Relaxed structures from a DFT study of randomly placed H atoms on N sites in Ta2N (P-3m1); 3.0 per 100 lattice sites, or 9% of the N sites

They can include metastable forms, forms that only their symmetry keeps from distorting, and reference structures, such as a clean host or a free molecule. Many lattices were held, and may come from another functional. Learned potentials proposed many of the starting structures, and made any amorphous part.

A periodic cell (6 H, 60 N and 132 Ta atoms), relaxed in PBEsol with the lattice free:
198
Lattice="6.1313 -5.2989 9.6793 9.1933 10.6178 0.0115 -7.6563 7.9708 9.7005" pbc="T T T"
Ta -0.017 1.759 1.203
Ta 4.591 4.422 1.23
Ta 6.118 7.101 1.232
Ta 7.646 9.74 1.193
Ta 1.508 0.916 3.6
Ta 4.589 0.912 3.61
Ta 0.002 3.523 3.607
Ta 3.063 3.561 3.605
Ta 6.124 3.564 3.61
Ta 1.541 6.203 3.617
Ta 4.613 6.224 3.61
Ta 7.645 6.244 3.617
Ta 3.092 8.864 3.616
Ta 6.144 8.881 3.621
Ta 9.161 8.881 3.578
Ta 4.638 11.494 3.627
Ta 7.665 11.496 3.569
N 3.035 0.014 4.838
N 1.517 2.654 4.847
N 4.582 2.676 4.848
N 9.169 5.344 4.849
N 10.69 7.998 4.844
H 6.198 10.65 4.826
H 4.685 13.224 4.842
H -1.562 2.591 4.85
N 7.654 2.679 4.85
N 0 5.289 4.851
N 3.064 5.316 4.853
N 6.129 5.34 4.856
N 1.549 7.958 4.854
N 4.609 7.98 4.861
H 7.664 8.043 4.854
N 3.091 10.615 4.867
H 9.12 10.617 4.884
Ta 1.485 -0.867 6.072
Ta 4.582 -0.878 6.072
Ta -0.029 1.757 6.1
Ta 3.038 1.76 6.082
Ta 6.122 1.777 6.072
Ta -1.533 4.39 6.092
Ta 1.512 4.405 6.093
Ta 4.588 4.426 6.086
Ta 7.653 4.462 6.085
Ta 0.001 7.064 6.093
Ta 3.064 7.072 6.097
Ta 6.126 7.113 6.098
Ta 9.174 7.126 6.089
Ta 12.24 7.097 6.066
Ta 1.539 9.714 6.098
Ta 4.604 9.728 6.117
Ta 7.648 9.766 6.148
Ta 3.099 12.361 6.109
Ta 4.633 15.008 6.109
Ta 6.148 12.373 6.159
Ta 3.057 -1.763 8.426
Ta 6.129 -1.749 8.433
Ta 4.597 0.902 8.444
Ta 7.66 0.907 8.442
Ta 9.203 3.564 8.446
Ta 12.249 3.564 8.423
Ta 10.725 6.204 8.426
Ta 13.778 6.205 8.426
Ta 1.536 0.901 8.46
Ta -3.053 3.549 8.492
Ta 0.011 3.549 8.47
Ta 3.073 3.559 8.462
Ta 6.132 3.557 8.454
Ta -4.593 6.201 8.452
Ta -1.523 6.199 8.457
Ta 1.543 6.212 8.47
Ta 4.61 6.212 8.46
Ta 7.667 6.213 8.467
Ta -3.058 8.866 8.461
Ta 0.009 8.862 8.471
Ta 3.082 8.867 8.462
Ta 6.135 8.862 8.5
Ta 9.199 8.861 8.487
Ta -1.524 11.515 8.462
Ta 1.547 11.517 8.465
Ta 4.607 11.512 8.507
Ta 7.671 11.511 8.527
Ta -0.002 14.168 8.462
Ta 3.07 14.166 8.482
N 4.584 -2.653 9.656
N 7.658 -2.64 9.668
N 3.069 0.006 9.68
N 6.121 0.003 9.678
N 9.193 0.02 9.681
N -1.517 2.666 9.714
N 1.543 2.661 9.695
N 4.604 2.664 9.689
N 7.665 2.663 9.687
N 10.729 2.681 9.679
N -3.061 5.324 9.699
N 0.011 5.318 9.698
N 3.078 5.319 9.698
N 6.147 5.318 9.699
N 9.213 5.318 9.69
H 12.24 5.319 9.678
N -4.605 7.971 9.688
N -1.531 7.969 9.695
N 1.543 7.975 9.702
N 4.603 7.968 9.713
N 7.676 7.966 9.719
N 10.739 7.962 9.687
N -3.067 10.627 9.701
N 0.003 10.635 9.706
N 3.065 10.625 9.716
N 6.142 10.618 9.735
N 9.216 10.614 9.721
N -1.534 13.291 9.704
N 1.526 13.291 9.706
N 4.599 13.285 9.722
N -0.013 15.948 9.69
N 3.064 15.94 9.701
Ta 4.597 -0.889 10.911
Ta 7.653 -0.884 10.917
Ta 0.017 1.774 10.942
Ta 3.077 1.772 10.927
Ta 6.133 1.766 10.924
Ta 9.193 1.777 10.918
Ta -1.524 4.438 10.939
Ta 1.541 4.426 10.936
Ta 4.609 4.424 10.935
Ta 7.67 4.42 10.93
Ta 10.737 4.435 10.914
Ta -6.139 7.087 10.919
Ta -3.069 7.091 10.933
Ta -0.001 7.088 10.942
Ta 3.069 7.077 10.943
Ta 6.14 7.075 10.944
Ta 9.224 7.066 10.931
Ta 12.262 7.071 10.885
Ta -4.611 9.738 10.937
Ta -1.539 9.74 10.938
Ta 1.527 9.738 10.945
Ta 10.746 9.733 10.94
Ta -0.007 12.407 10.943
Ta 3.06 12.398 10.949
Ta 1.527 15.062 10.93
Ta 4.598 15.056 10.948
Ta 4.597 9.734 10.951
Ta 7.681 9.727 10.961
Ta 6.136 12.395 10.954
Ta 3.087 -1.806 13.277
Ta 1.555 0.855 13.297
Ta 4.61 0.86 13.295
Ta 0.012 3.547 13.306
Ta 3.081 3.539 13.305
Ta 6.143 3.551 13.305
Ta -4.629 6.239 13.299
Ta -1.537 6.213 13.306
Ta 1.541 6.209 13.308
Ta 4.612 6.204 13.309
Ta 7.701 6.209 13.304
Ta 9.241 8.828 13.317
Ta -0.001 8.872 13.316
Ta 3.073 8.869 13.315
Ta 6.147 8.858 13.312
Ta 1.526 11.53 13.308
Ta 4.598 11.526 13.316
Ta 7.679 11.504 13.316
Ta 3.034 14.201 13.312
Ta 6.127 14.182 13.319
N 3.084 -0.023 14.532
N 1.552 2.641 14.528
N 4.604 2.639 14.53
N -1.515 2.654 14.527
N -3.083 5.335 14.53
N 0.002 5.318 14.537
N 3.074 5.316 14.536
N 6.158 5.318 14.537
N -1.546 7.978 14.542
N 1.536 7.977 14.542
N 4.621 7.974 14.545
N 7.699 7.963 14.548
N 3.056 10.647 14.546
N 6.147 10.619 14.545
N 9.225 10.601 14.547
N 4.583 13.306 14.538
Ta 0.016 1.768 15.766
Ta 3.077 1.764 15.775
Ta -1.538 4.426 15.765
Ta 1.539 4.425 15.766
Ta 4.605 4.421 15.768
Ta 0.001 7.083 15.77
Ta 3.074 7.086 15.77
Ta 6.145 7.076 15.776
Ta 1.528 9.748 15.773
Ta 4.608 9.748 15.77
Ta 7.702 9.719 15.777
Ta 3.06 12.411 15.764
Ta 6.136 12.393 15.754
Ta 0.005 3.567 18.129
Ta 1.54 6.224 18.136
Ta 3.069 8.875 18.14
Ta 7.651 11.532 18.137
N 7.647 13.293 19.365

A periodic cell (6 H, 60 N and 132 Ta atoms), relaxed in PBEsol with the lattice free:
198
Lattice="10.7258 7.9592 0.0019 -4.602 7.9694 9.6811 7.6652 -7.9613 9.6715" pbc="T T T"
Ta 3.069 1.784 1.241
Ta 4.588 4.413 1.243
Ta 7.643 4.415 1.238
Ta 9.194 7.079 1.235
Ta 3.063 -1.781 3.604
Ta 1.532 0.889 3.604
Ta 4.591 0.887 3.623
Ta 7.661 0.882 3.606
Ta 0 3.543 3.617
Ta 3.056 3.549 3.621
Ta 9.197 3.541 3.6
Ta 6.129 3.551 3.621
Ta 4.579 6.21 3.599
Ta 7.656 6.207 3.606
Ta 10.724 6.191 3.604
Ta 9.191 8.853 3.61
N 4.585 -2.669 4.838
N 3.06 -0.007 4.845
N 6.121 -0.013 4.839
N 1.53 2.66 4.849
N 4.591 2.667 4.846
N 7.673 2.655 4.831
N 10.745 2.65 4.833
N 6.119 5.334 4.84
N 9.199 5.31 4.835
N 12.268 5.293 4.842
N 4.583 7.976 4.835
N 7.647 7.97 4.841
N 10.73 7.952 4.837
N 9.186 10.629 4.844
N 0.008 5.328 4.852
N 3.062 5.334 4.85
Ta 6.114 -3.555 6.056
Ta 4.597 -0.89 6.078
Ta 7.664 -0.887 6.055
Ta -0.003 1.769 6.073
Ta 3.06 1.774 6.077
Ta 6.134 1.769 6.06
Ta 9.202 1.762 6.055
Ta 12.274 1.768 6.072
Ta -1.536 4.43 6.079
Ta 1.536 4.445 6.076
Ta 4.603 4.432 6.077
Ta 7.668 4.429 6.055
Ta 10.739 4.41 6.072
Ta 13.788 4.405 6.077
Ta 0.012 7.091 6.086
Ta 3.064 7.11 6.081
Ta 6.129 7.089 6.084
Ta 9.195 7.074 6.077
Ta 12.255 7.073 6.08
Ta 4.575 9.729 6.084
Ta 7.657 9.734 6.078
Ta 7.666 -4.408 8.433
Ta 3.068 -1.766 8.438
Ta 6.141 -1.772 8.431
Ta 9.182 -1.781 8.433
Ta 12.257 -1.783 8.437
Ta 1.532 0.89 8.446
Ta 4.611 0.895 8.441
Ta 7.657 0.869 8.427
Ta 10.716 0.885 8.431
Ta 16.863 0.889 8.439
Ta 0.001 3.548 8.444
Ta 3.061 3.543 8.443
Ta 6.131 3.534 8.44
Ta 9.179 3.532 8.426
Ta -1.531 6.212 8.441
Ta 4.588 6.199 8.438
Ta 7.656 6.176 8.445
Ta 10.721 6.189 8.444
Ta 9.188 8.848 8.449
Ta 6.12 8.853 8.447
Ta 7.657 11.513 8.446
Ta 6.127 14.17 8.449
Ta 13.794 0.885 8.455
Ta 12.259 3.539 8.451
Ta 15.345 3.55 8.455
Ta 1.53 6.201 8.456
Ta -0.007 8.871 8.457
Ta 3.047 8.863 8.478
Ta 4.592 11.512 8.458
N 7.673 -7.949 9.671
N 6.148 -5.294 9.677
N 9.201 -5.289 9.679
N 10.715 -2.657 9.673
N 13.776 -2.665 9.674
N 4.612 -2.644 9.68
H 7.668 -2.649 9.677
N 3.072 -0.001 9.675
N 6.141 -0.002 9.675
N 9.187 -0.01 9.661
N 12.253 -0.012 9.667
N 15.328 -0.003 9.672
N 4.611 2.645 9.679
N 10.704 2.643 9.665
N 1.544 2.656 9.679
H 7.66 2.658 9.679
N 13.79 2.656 9.679
N -0.002 5.323 9.683
N 3.064 5.316 9.687
N 6.13 5.298 9.675
N 9.181 5.294 9.675
N 12.266 5.303 9.678
N 10.719 7.948 9.678
N -1.534 7.995 9.685
N 1.519 7.981 9.691
N 4.599 7.954 9.682
N 7.654 7.952 9.673
H -0.01 10.631 9.651
N 3.047 10.625 9.69
N 6.118 10.626 9.679
N 9.193 10.622 9.675
N 4.589 13.278 9.686
N 7.663 13.291 9.68
Ta 7.665 -6.174 10.911
Ta 6.144 -3.529 10.908
Ta 9.2 -3.533 10.922
Ta 4.612 -0.891 10.913
Ta 7.66 -0.876 10.905
Ta 10.714 -0.891 10.899
Ta 13.792 -0.885 10.909
Ta 3.07 1.764 10.913
Ta 6.143 1.771 10.919
Ta 9.177 1.771 10.879
Ta 12.253 1.758 10.893
Ta 15.326 1.771 10.911
Ta -1.531 4.436 10.902
Ta 1.533 4.424 10.915
Ta 4.613 4.408 10.909
Ta 7.662 4.405 10.917
Ta 10.708 4.408 10.897
Ta 13.786 4.416 10.917
Ta -3.067 7.092 10.919
Ta -0.005 7.105 10.917
Ta 3.066 7.078 10.92
Ta 6.128 7.069 10.917
Ta 9.19 7.073 10.919
Ta 12.258 7.069 10.911
Ta 1.519 9.745 10.93
Ta 4.597 9.733 10.917
Ta 7.661 9.73 10.897
Ta 10.731 9.727 10.902
Ta 6.124 12.391 10.918
Ta 6.148 -1.752 13.293
Ta 9.199 -1.749 13.291
Ta 1.518 0.894 13.283
Ta 4.596 0.89 13.285
Ta 7.673 0.892 13.281
Ta 10.722 0.9 13.251
Ta 13.776 0.907 13.272
Ta -0.015 3.537 13.281
Ta 3.059 3.544 13.277
Ta 6.126 3.542 13.291
Ta 9.199 3.523 13.283
Ta 12.247 3.537 13.28
Ta 15.327 3.551 13.278
Ta 1.523 6.196 13.282
Ta 4.595 6.198 13.283
Ta 7.664 6.191 13.281
Ta 10.725 6.177 13.28
Ta 13.791 6.193 13.28
Ta 6.146 8.857 13.283
Ta 9.196 8.861 13.277
Ta 7.667 11.5 13.279
N 4.596 -2.648 14.515
N 3.063 -0.005 14.517
N 6.149 0.005 14.517
H 9.218 0.046 14.474
N 7.678 2.649 14.514
H 10.702 2.617 14.491
N 1.518 2.653 14.516
N 4.592 2.653 14.517
N 13.777 2.659 14.512
N 3.057 5.307 14.518
N 6.141 5.314 14.518
N 9.201 5.299 14.514
N 12.246 5.306 14.517
N 4.605 7.963 14.512
N 7.67 7.966 14.518
N 10.719 7.969 14.513
H 9.187 10.62 14.505
Ta 4.596 -0.888 15.748
Ta 6.145 1.759 15.742
Ta 4.603 4.42 15.734
Ta 7.683 4.42 15.745
Ta 13.772 4.413 15.747
Ta 3.062 1.766 15.754
Ta 9.208 1.768 15.756
Ta 10.724 4.415 15.753
Ta 6.131 7.076 15.758
Ta 9.191 7.095 15.752
Ta 12.251 7.076 15.757
Ta 10.714 9.733 15.756
Ta 4.613 0.91 18.116
Ta 9.179 3.544 18.129
Ta 6.115 3.555 18.115
Ta 10.723 6.195 18.113

A periodic cell (6 H, 60 N and 132 Ta atoms), relaxed in PBEsol with the lattice free:
198
Lattice="-6.1106 5.3026 9.6721 -10.7384 -7.97 -4.8514 3.0722 -10.6195 9.6834" pbc="T T T"
Ta -10.724 -9.746 -1.236
Ta -12.261 -7.086 -1.246
Ta -9.193 -7.09 -1.248
Ta -7.654 -4.426 -1.246
Ta -4.594 -4.43 -1.225
N -9.177 -10.636 -0.002
N -10.729 -7.971 -0.011
N -7.656 -7.977 -0.008
N -12.271 -5.303 -0.017
N -9.192 -5.308 -0.023
N -6.123 -5.324 -0.005
N -4.598 -2.648 0.007
Ta -7.654 -11.519 1.234
Ta -9.194 -8.854 1.225
Ta -6.115 -8.866 1.227
Ta -10.733 -6.202 1.21
Ta -7.662 -6.202 1.211
Ta -4.596 -6.201 1.233
Ta -9.197 -3.54 1.213
Ta -6.135 -3.533 1.231
Ta -3.063 -3.54 1.237
Ta -4.607 -0.88 1.234
Ta -1.523 -0.896 1.237
Ta -7.654 -15.053 3.611
Ta -9.193 -12.4 3.598
Ta -6.121 -12.393 3.593
Ta -10.723 -9.735 3.593
Ta -7.668 -9.73 3.595
Ta -4.599 -9.736 3.609
Ta -12.259 -7.069 3.588
Ta -9.195 -7.066 3.588
Ta -6.143 -7.071 3.596
Ta -3.063 -7.088 3.604
Ta -13.796 -4.439 3.581
Ta -10.707 -4.439 3.585
Ta -7.669 -4.431 3.589
Ta -4.599 -4.429 3.598
Ta -1.522 -4.427 3.604
Ta -9.186 -1.789 3.587
Ta -6.122 -1.776 3.609
Ta -3.058 -1.773 3.599
Ta -4.592 0.879 3.615
N -6.124 -15.941 4.838
N -7.647 -13.278 4.83
N -4.584 -13.28 4.836
N -12.262 -10.605 4.82
N -9.19 -10.617 4.836
N -6.137 -10.614 4.83
N -3.057 -10.634 4.833
N -10.722 -7.959 4.826
N -7.673 -7.957 4.841
N -4.601 -7.971 4.835
N -1.516 -7.966 4.834
H -15.311 -5.319 4.807
N -12.259 -5.314 4.821
H -9.196 -5.31 4.82
N -6.143 -5.314 4.835
N -3.074 -5.315 4.832
N 0.009 -5.319 4.843
N -13.777 -2.676 4.827
N -10.719 -2.669 4.82
N -7.671 -2.66 4.832
N -4.593 -2.663 4.846
N -1.525 -2.658 4.838
N -9.197 -0.001 4.831
N -6.134 -0.014 4.838
N -3.055 -0.007 4.838
Ta -10.73 -11.51 6.045
Ta -10.723 -6.197 6.048
Ta -7.665 -16.826 6.071
Ta -9.2 -14.17 6.063
Ta -6.129 -14.168 6.073
Ta -7.661 -11.51 6.064
Ta -4.587 -11.518 6.057
Ta -1.534 -11.523 6.064
Ta -6.129 -8.852 6.075
Ta -0.002 -8.853 6.079
Ta -12.266 -8.845 6.055
Ta -9.202 -8.838 6.078
Ta -3.063 -8.848 6.059
Ta -13.807 -6.195 6.061
Ta -7.678 -6.186 6.059
Ta -4.603 -6.198 6.078
Ta -1.53 -6.197 6.074
Ta 1.55 -6.208 6.08
Ta -15.319 -3.569 6.053
Ta -12.251 -3.566 6.061
Ta -9.195 -3.555 6.054
Ta -6.145 -3.552 6.073
Ta 0.013 -3.551 6.075
Ta -3.061 -3.545 6.074
Ta -13.782 -0.905 6.062
Ta -10.719 -0.888 6.066
Ta -7.665 -0.89 6.072
Ta -4.593 -0.887 6.072
Ta -1.524 -0.892 6.075
Ta -6.13 1.764 6.057
Ta -3.062 1.77 6.057
Ta -10.725 -15.047 8.429
Ta -7.66 -15.042 8.437
Ta -12.251 -12.379 8.429
Ta -9.197 -12.387 8.435
Ta -6.11 -12.384 8.44
Ta -3.059 -12.383 8.449
Ta -13.763 -9.755 8.429
Ta -10.724 -9.753 8.432
Ta -7.658 -9.736 8.431
Ta -4.578 -9.746 8.438
Ta -1.535 -9.746 8.437
Ta 1.542 -9.736 8.439
Ta -15.3 -7.105 8.438
Ta -12.224 -7.097 8.421
Ta -9.175 -7.077 8.44
Ta -6.129 -7.078 8.434
Ta -3.055 -7.1 8.443
Ta 0.012 -7.084 8.444
Ta -13.765 -4.44 8.436
Ta -10.691 -4.446 8.442
Ta -4.582 -4.431 8.439
Ta -1.518 -4.429 8.446
Ta -12.236 -1.788 8.428
Ta -9.173 -1.796 8.433
Ta -6.112 -1.773 8.434
Ta -3.055 -1.767 8.438
Ta -7.639 0.889 8.438
Ta -4.584 0.895 8.438
Ta -6.107 3.526 8.433
Ta -0.003 -12.38 8.457
Ta -7.65 -4.433 8.45
H -12.243 -10.624 9.649
H -3.051 -10.619 9.647
N -10.726 -13.27 9.67
N -7.661 -13.271 9.675
N -4.581 -13.267 9.675
N -9.19 -10.627 9.674
N -6.126 -10.617 9.673
N -0.001 -10.62 9.68
N -13.759 -7.989 9.661
N -10.718 -7.974 9.666
N -7.655 -7.966 9.674
N -4.585 -7.979 9.67
N -1.53 -7.98 9.678
N 1.544 -7.981 9.685
N -12.225 -5.331 9.665
H -9.178 -5.328 9.672
N -6.121 -5.329 9.676
N -3.066 -5.323 9.677
N 0.005 -5.325 9.68
N -10.7 -2.679 9.666
N -7.648 -2.66 9.674
N -4.593 -2.655 9.675
N -9.177 -0.006 9.668
N -6.114 -0.003 9.676
N -3.06 0.012 9.673
N -7.634 2.649 9.672
N -6.118 5.289 9.672
Ta -9.192 -14.166 10.912
Ta -10.736 -11.503 10.902
Ta -7.658 -11.506 10.914
Ta -4.583 -11.503 10.914
Ta -12.251 -8.875 10.912
Ta -9.198 -8.852 10.893
Ta -6.106 -8.863 10.899
Ta -3.056 -8.872 10.912
Ta -0.006 -8.863 10.915
Ta -10.699 -6.203 10.913
Ta -7.662 -6.194 10.898
Ta -4.592 -6.208 10.918
Ta -1.527 -6.196 10.918
Ta -9.177 -3.56 10.911
Ta -6.13 -3.552 10.906
Ta -3.062 -3.541 10.893
Ta -7.651 -0.893 10.913
Ta -4.585 -0.877 10.915
Ta -6.104 1.769 10.911
Ta -12.243 -12.421 13.285
Ta -9.18 -12.408 13.263
Ta -10.689 -9.744 13.29
Ta -7.643 -9.74 13.274
Ta -4.6 -9.732 13.296
Ta -9.163 -7.102 13.283
Ta -6.12 -7.087 13.27
Ta -3.05 -7.081 13.278
Ta -7.635 -4.445 13.287
Ta -4.562 -4.421 13.276
Ta -6.102 -1.777 13.273
N -9.166 -10.642 14.514
H -7.637 -7.973 14.504
N -4.595 -7.958 14.513
N -1.531 -7.962 14.515
N -6.109 -5.329 14.513
N -3.05 -5.304 14.513
N -4.567 -2.672 14.517
Ta -9.165 -8.858 15.746
Ta -1.524 -6.178 15.738
Ta -6.129 -8.849 15.75
Ta -4.595 -6.208 15.755
Ta -3.035 -3.541 15.756
